Relaxed crystal structures

AcTaO4 (P21/c), relaxed in r2SCAN:
{"group": "P2_1/n", "cell": {"a": 12.789, "b": 7.068, "c": 7.429, "beta": 90.3}, "sites": [["Ac", "4e", 0.1513, 0.6753, 0.1579], ["Ac", "4e", 0.1394, 0.9484, 0.6338], ["Ta", "4e", 0.0839, 0.1713, 0.0852], ["Ta", "4e", 0.0914, 0.4517, 0.6447], ["O", "4e", 0.0972, 0.0171, 0.2938], ["O", "4e", 0.1901, 0.5949, 0.7746], ["O", "4e", 0.055, 0.6514, 0.4676], ["O", "4e", 0.2193, 0.2837, 0.0859], ["O", "4e", 0.0622, 0.254, 0.8201], ["O", "4e", 0.1805, 0.3067, 0.5082], ["O", "4e", 0.0196, 0.3911, 0.1802], ["O", "4e", 0.083, 0.9159, 0.9501]]}

LaTaO4 (P21/c), relaxed in r2SCAN:
{"group": "P2_1/n", "cell": {"a": 12.519, "b": 6.988, "c": 7.272, "beta": 88.63}, "sites": [["La", "4e", 0.146, 0.6854, 0.1576], ["La", "4e", 0.1361, 0.9547, 0.6274], ["Ta", "4e", 0.0869, 0.1743, 0.085], ["Ta", "4e", 0.0961, 0.4537, 0.641], ["O", "4e", 0.0866, 0.0169, 0.2992], ["O", "4e", 0.1965, 0.5901, 0.774], ["O", "4e", 0.0555, 0.6553, 0.4677], ["O", "4e", 0.2254, 0.2826, 0.0891], ["O", "4e", 0.0645, 0.2502, 0.8173], ["O", "4e", 0.1834, 0.3014, 0.4948], ["O", "4e", 0.0206, 0.3994, 0.1764], ["O", "4e", 0.0868, 0.9143, 0.9476]]}

LaTaO4 (Pbca), relaxed in r2SCAN:
{"group": "Pbca", "cell": {"a": 14.909, "b": 5.554, "c": 7.94}, "sites": [["La", "8c", 0.9214, 0.7679, 0.1262], ["Ta", "8c", 0.8364, 0.266, 0.3723], ["O", "8c", 0.8385, 0.2197, 0.1256], ["O", "8c", 0.7784, 0.5973, 0.3755], ["O", "8c", 0.9439, 0.4849, 0.3606], ["O", "8c", 0.9204, 0.0052, 0.39]]}

LaTaO4 (Pca21), relaxed in r2SCAN:
{"group": "Pca2_1", "cell": {"a": 7.861, "b": 5.559, "c": 14.979}, "sites": [["La", "4a", 0.1532, 0.5214, 0.1724], ["La", "4a", 0.0934, 0.9863, 0.8251], ["Ta", "4a", 0.3885, 0.0159, 0.0842], ["Ta", "4a", 0.8513, 0.4823, 0.9158], ["O", "4a", 0.1447, 0.9182, 0.0848], ["O", "4a", 0.3267, 0.3305, 0.0256], ["O", "4a", 0.3814, 0.2298, 0.1891], ["O", "4a", 0.4206, 0.7593, 0.1722], ["O", "4a", 0.1058, 0.5721, 0.9159], ["O", "4a", 0.9267, 0.1685, 0.9739], ["O", "4a", 0.8535, 0.2623, 0.8086], ["O", "4a", 0.8382, 0.7406, 0.8313]]}

AcTaO4 (Pca21), relaxed in r2SCAN:
{"group": "Pca2_1", "cell": {"a": 8.104, "b": 5.694, "c": 14.878}, "sites": [["Ac", "4a", 0.1429, 0.5109, 0.168], ["Ac", "4a", 0.1082, 0.9993, 0.8366], ["Ta", "4a", 0.3977, 0.0163, 0.0895], ["Ta", "4a", 0.8527, 0.4847, 0.9158], ["O", "4a", 0.1343, 0.9516, 0.0877], ["O", "4a", 0.351, 0.3252, 0.0263], ["O", "4a", 0.3761, 0.2275, 0.1935], ["O", "4a", 0.4013, 0.7619, 0.1753], ["O", "4a", 0.1153, 0.5286, 0.9175], ["O", "4a", 0.8993, 0.1741, 0.979], ["O", "4a", 0.8588, 0.2682, 0.8112], ["O", "4a", 0.8609, 0.7382, 0.8313]]}

AcTaO4 (P21/c), relaxed in r2SCAN:
{"group": "P2_1/c", "cell": {"a": 6.053, "b": 6.702, "c": 9.221, "beta": 86.82}, "sites": [["Ac", "4e", 0.3028, 0.6335, 0.1746], ["Ta", "4e", 0.1767, 0.1369, 0.084], ["O", "4e", 0.1498, 0.8774, -0.0355], ["O", "4e", 0.071, 0.3027, 0.2387], ["O", "4e", 0.3876, -0.003, 0.1882], ["O", "4e", 0.3391, 0.336, -0.0074]]}

AcTaO4 (Pbca), relaxed in r2SCAN:
{"group": "Pbca", "cell": {"a": 13.268, "b": 6.676, "c": 7.856}, "sites": [["Ac", "8c", 0.16, 0.5987, 0.1431], ["Ta", "8c", 0.0738, 0.0937, 0.1395], ["O", "8c", 0.0774, 0.8879, 0.9599], ["O", "8c", 0.0232, 0.3374, 0.2432], ["O", "8c", 0.1707, -0.0396, 0.2777], ["O", "8c", 0.1769, 0.2431, 0.0382]]}

LaTaO4 (P21/c), relaxed in r2SCAN:
{"group": "P2_1/c", "cell": {"a": 22.616, "b": 5.565, "c": 7.848, "beta": 95.77}, "sites": [["La", "4e", 0.1162, 0.7641, 0.0694], ["La", "4e", 0.2177, 0.2276, 0.845], ["La", "4e", 0.4481, 0.7716, 0.8574], ["Ta", "4e", 0.0551, 0.2679, 0.2945], ["Ta", "4e", 0.2766, 0.7348, 0.0966], ["Ta", "4e", 0.3893, 0.2657, 0.6], ["O", "4e", 0.0551, 0.1755, 0.0389], ["O", "4e", 0.0188, 0.5854, 0.2052], ["O", "4e", 0.1274, 0.4861, 0.3123], ["O", "4e", 0.1111, 0.0095, 0.3241], ["O", "4e", 0.2763, 0.8322, 0.8538], ["O", "4e", 0.3165, 0.4211, 0.0483], ["O", "4e", 0.207, 0.5201, 0.0693], ["O", "4e", 0.2179, 0.9905, 0.1133], ["O", "4e", 0.3896, 0.1671, 0.8512], ["O", "4e", 0.3495, 0.5788, 0.6582], ["O", "4e", 0.4604, 0.4842, 0.6334], ["O", "4e", 0.4456, 0.0096, 0.5899]]}

AcTaO4 (Pnma), relaxed in r2SCAN:
{"group": "Pnma", "cell": {"a": 5.755, "b": 4.029, "c": 14.781}, "sites": [["Ac", "4c", 0.2345, 0.25, 0.0878], ["Ta", "4c", 0.7698, 0.75, 0.1628], ["O", "4c", 0.9797, 0.75, 0.0579], ["O", "4c", 0.5147, 0.75, 0.08], ["O", "4c", 0.0977, 0.75, 0.2235], ["O", "4c", 0.7876, 0.25, 0.166]]}

LaTaO4 (P2/c), relaxed in r2SCAN:
{"group": "P2/c", "cell": {"a": 5.58, "b": 34.425, "c": 5.205, "beta": 95.62}, "sites": [["La", "2f", 0.5, 0.9559, 0.25], ["La", "2e", 0, 0.8772, 0.25], ["La", "2e", 0, 0.2112, 0.25], ["La", "2f", 0.5, 0.2894, 0.25], ["La", "2e", 0, 0.3774, 0.25], ["La", "2f", 0.5, 0.4557, 0.25], ["Ta", "2e", 0, 0.0326, 0.25], ["Ta", "2f", 0.5, 0.1342, 0.25], ["Ta", "2f", 0.5, 0.801, 0.25], ["Ta", "2e", 0, 0.6976, 0.25], ["Ta", "2f", 0.5, 0.6356, 0.25], ["Ta", "2e", 0, 0.5322, 0.25], ["O", "4g", 0.1485, 0.0679, 0.4852], ["O", "4g", 0.7681, 0.0105, 0.4624], ["O", "4g", 0.6486, 0.0989, 0.4851], ["O", "4g", 0.269, 0.1563, 0.4636], ["O", "4g", 0.6468, 0.2345, 0.9848], ["O", "4g", 0.2669, 0.1773, 0.9631], ["O", "4g", 0.1407, 0.2668, 0.9886], ["O", "4g", 0.7651, 0.3233, 0.9755], ["O", "4g", 0.6408, 0.4, 0.9886], ["O", "4g", 0.2651, 0.3435, 0.9755], ["O", "4g", 0.147, 0.4323, 0.9846], ["O", "4g", 0.7679, 0.4895, 0.9643]]}

LaTaO4 (Pna21), relaxed in r2SCAN:
{"group": "Pna2_1", "cell": {"a": 15.007, "b": 7.836, "c": 5.592}, "sites": [["La", "4a", 0.0665, 0.1249, 0.495], ["La", "4a", 0.0908, 0.6222, 0.538], ["Ta", "4a", 0.1683, 0.8737, 0.0508], ["Ta", "4a", 0.1635, 0.3718, 0.0449], ["O", "4a", 0.1609, 0.1247, 0.1244], ["O", "4a", 0.1699, 0.6245, 0.9884], ["O", "4a", 0.2242, 0.8308, 0.3755], ["O", "4a", 0.2229, 0.419, 0.375], ["O", "4a", 0.0592, 0.8574, 0.259], ["O", "4a", 0.053, 0.3908, 0.2493], ["O", "4a", 0.0836, 0.8908, 0.7865], ["O", "4a", 0.0913, 0.3563, 0.7705]]}

LaTaO4 (P21/c), relaxed in r2SCAN:
{"group": "P2_1/c", "cell": {"a": 7.735, "b": 5.583, "c": 23.497, "beta": 103.4}, "sites": [["La", "4e", 0.3522, 0.7671, 0.0321], ["La", "4e", 0.3676, 0.7088, 0.1983], ["La", "4e", 0.3113, 0.7625, 0.3621], ["Ta", "4e", 0.1778, 0.2601, 0.1006], ["Ta", "4e", 0.1663, 0.2649, 0.2665], ["Ta", "4e", 0.1589, 0.268, 0.4338], ["O", "4e", 0.1739, 0.1678, 0.0166], ["O", "4e", 0.1795, 0.3404, 0.1824], ["O", "4e", 0.1545, 0.1956, 0.3475], ["O", "4e", 0.057, 0.584, 0.0715], ["O", "4e", 0.0459, 0.5834, 0.2695], ["O", "4e", 0.05, 0.5921, 0.4064], ["O", "4e", 0.397, 0.4644, 0.1113], ["O", "4e", 0.378, 0.4749, 0.2885], ["O", "4e", 0.3796, 0.4833, 0.4423], ["O", "4e", 0.3223, -0.0145, 0.1196], ["O", "4e", 0.3361, 0.0014, 0.2731], ["O", "4e", 0.3276, 0.0103, 0.4515]]}

AcTaO4 (Pnma), relaxed in r2SCAN:
{"group": "Pnma", "cell": {"a": 5.789, "b": 4.013, "c": 44.173}, "sites": [["Ac", "4c", 0.2308, 0.25, 0.0297], ["Ac", "4c", 0.7265, 0.25, 0.1377], ["Ac", "4c", 0.2256, 0.75, 0.1959], ["Ta", "4c", 0.7678, 0.75, 0.0547], ["Ta", "4c", 0.2669, 0.75, 0.1123], ["Ta", "4c", 0.7666, 0.25, 0.2214], ["O", "4c", 0.9744, 0.75, 0.0193], ["O", "4c", 0.513, 0.75, 0.0274], ["O", "4c", 0.1017, 0.75, 0.074], ["O", "4c", 0.7895, 0.25, 0.0562], ["O", "4c", 0.4682, 0.75, 0.1491], ["O", "4c", 0.0058, 0.75, 0.138], ["O", "4c", 0.5996, 0.75, 0.093], ["O", "4c", 0.2902, 0.25, 0.1112], ["O", "4c", 0.9666, 0.25, 0.1845], ["O", "4c", 0.5057, 0.25, 0.1958], ["O", "4c", 0.1032, 0.25, 0.24], ["O", "4c", 0.7911, 0.75, 0.2228]]}

CeTaO4 (P21/c), relaxed in r2SCAN:
{"group": "P2_1/n", "cell": {"a": 12.409, "b": 6.978, "c": 7.202, "beta": 87.98}, "sites": [["Ce", "4e", 0.1451, 0.6855, 0.1558], ["Ce", "4e", 0.1346, 0.957, 0.623], ["Ta", "4e", 0.088, 0.1745, 0.0837], ["Ta", "4e", 0.098, 0.4556, 0.6402], ["O", "4e", 0.0853, 0.0177, 0.3011], ["O", "4e", 0.1988, 0.5867, 0.7784], ["O", "4e", 0.0553, 0.6569, 0.4679], ["O", "4e", 0.2275, 0.2824, 0.0864], ["O", "4e", 0.0647, 0.2482, 0.8143], ["O", "4e", 0.1857, 0.3055, 0.4878], ["O", "4e", 0.0209, 0.4012, 0.1746], ["O", "4e", 0.0877, 0.9135, 0.9459]]}
